Relaxed crystal structures

Re2Rh (Cmcm), relaxed in r2SCAN+rVV10:
{"group": "Cmcm", "cell": {"a": 8.257, "b": 4.775, "c": 4.309}, "sites": [["Re", "8g", 0.1682, 0.1642, 0.25], ["Rh", "4c", 0, 0.6629, 0.25]]}

Re2Rh (Cmcm), relaxed in r2SCAN+rVV10:
{"group": "Cmcm", "cell": {"a": 2.695, "b": 14.408, "c": 4.377}, "sites": [["Rh", "4c", 0, 0.1103, 0.25], ["Re", "4c", 0, 0.447, 0.25], ["Re", "4c", 0, 0.7786, 0.25]]}

RhCd2 (P4/mmm), relaxed in r2SCAN+rVV10:
{"group": "P4/mmm", "cell": {"a": 4.497, "c": 3.023}, "sites": [["Rh", "1a", 0, 0, 0], ["Cd", "2e", 0, 0.5, 0.5]]}

RhCu2 (P-3m1), relaxed in r2SCAN+rVV10:
{"group": "P-3m1", "cell": {"a": 2.608, "c": 6.253}, "sites": [["Rh", "1a", 0, 0, 0], ["Cu", "2d", "1/3", "2/3", 0.341]]}

RhCu2 (P-3m1), relaxed in vdW-DF-cx:
{"group": "P-3m1", "cell": {"a": 2.612, "c": 6.28}, "sites": [["Rh", "1a", 0, 0, 0], ["Cu", "2d", "1/3", "2/3", 0.3402]]}

RhSn2 (Cmce), relaxed in r2SCAN+rVV10:
{"group": "Cmce", "cell": {"a": 12.233, "b": 6.301, "c": 6.304}, "sites": [["Rh", "8d", 0.118, 0, 0], ["Sn", "8e", 0.25, 0.2469, 0.25], ["Sn", "8f", 0, 0.1631, 0.6629]]}

RhSn2 (I4/mcm), relaxed in r2SCAN+rVV10:
{"group": "I4/mcm", "cell": {"a": 6.411, "c": 5.682}, "sites": [["Rh", "4a", 0, 0, 0.25], ["Sn", "8h", 0.162, 0.662, 0]]}
